Relaxed crystal structures

KNaAgPS4 (I-4), relaxed in r2SCAN:
{"group": "I-4", "cell": {"a": 6.846, "c": 8.115}, "sites": [["K", "2b", 0, 0, 0.5], ["Na", "2c", 0, 0.5, 0.25], ["Ag", "2d", 0, 0.5, 0.75], ["P", "2a", 0, 0, 0], ["S", "8g", 0.1881, 0.1643, 0.1408]]}

K2AgPS4 (I-4), relaxed in r2SCAN:
{"group": "I-4", "cell": {"a": 7.22, "c": 7.911}, "sites": [["K", "2b", 0, 0, 0.5], ["K", "2c", 0, 0.5, 0.25], ["Ag", "2d", 0, 0.5, 0.75], ["P", "2a", 0, 0, 0], ["S", "8g", 0.1956, 0.1377, 0.1423]]}

RbKAgPS4 (I-4), relaxed in r2SCAN:
{"group": "I-4", "cell": {"a": 7.181, "c": 8.237}, "sites": [["Rb", "2b", 0, 0, 0.5], ["K", "2c", 0, 0.5, 0.25], ["Ag", "2d", 0, 0.5, 0.75], ["P", "2a", 0, 0, 0], ["S", "8g", 0.1976, 0.1376, 0.1362]]}

K2HgSiS4 (I-4), relaxed in PBE:
{"group": "I-4", "cell": {"a": 7.203, "c": 8.45}, "sites": [["K", "2b", 0, 0, 0.5], ["K", "2c", 0, 0.5, 0.25], ["Hg", "2d", 0, 0.5, 0.75], ["Si", "2a", 0, 0, 0], ["S", "8g", 0.2052, 0.1532, 0.1308]]}

K2CdSiS4 (I-4), relaxed in r2SCAN:
{"group": "I-4", "cell": {"a": 7.12, "c": 8.313}, "sites": [["K", "2b", 0, 0, 0.5], ["K", "2c", 0, 0.5, 0.25], ["Cd", "2d", 0, 0.5, 0.75], ["Si", "2a", 0, 0, 0], ["S", "8g", 0.2076, 0.1518, 0.132]]}

RbKCdSiS4 (I-4), relaxed in r2SCAN:
{"group": "I-4", "cell": {"a": 7.145, "c": 8.475}, "sites": [["Rb", "2b", 0, 0, 0.5], ["K", "2c", 0, 0.5, 0.25], ["Cd", "2d", 0, 0.5, 0.75], ["Si", "2a", 0, 0, 0], ["S", "8g", 0.2077, 0.1489, 0.1306]]}

CsKCdSiS4 (I-4), relaxed in r2SCAN:
{"group": "I-4", "cell": {"a": 7.194, "c": 8.688}, "sites": [["Cs", "2b", 0, 0, 0.5], ["K", "2c", 0, 0.5, 0.25], ["Cd", "2d", 0, 0.5, 0.75], ["Si", "2a", 0, 0, 0], ["S", "8g", 0.2076, 0.1435, 0.1294]]}
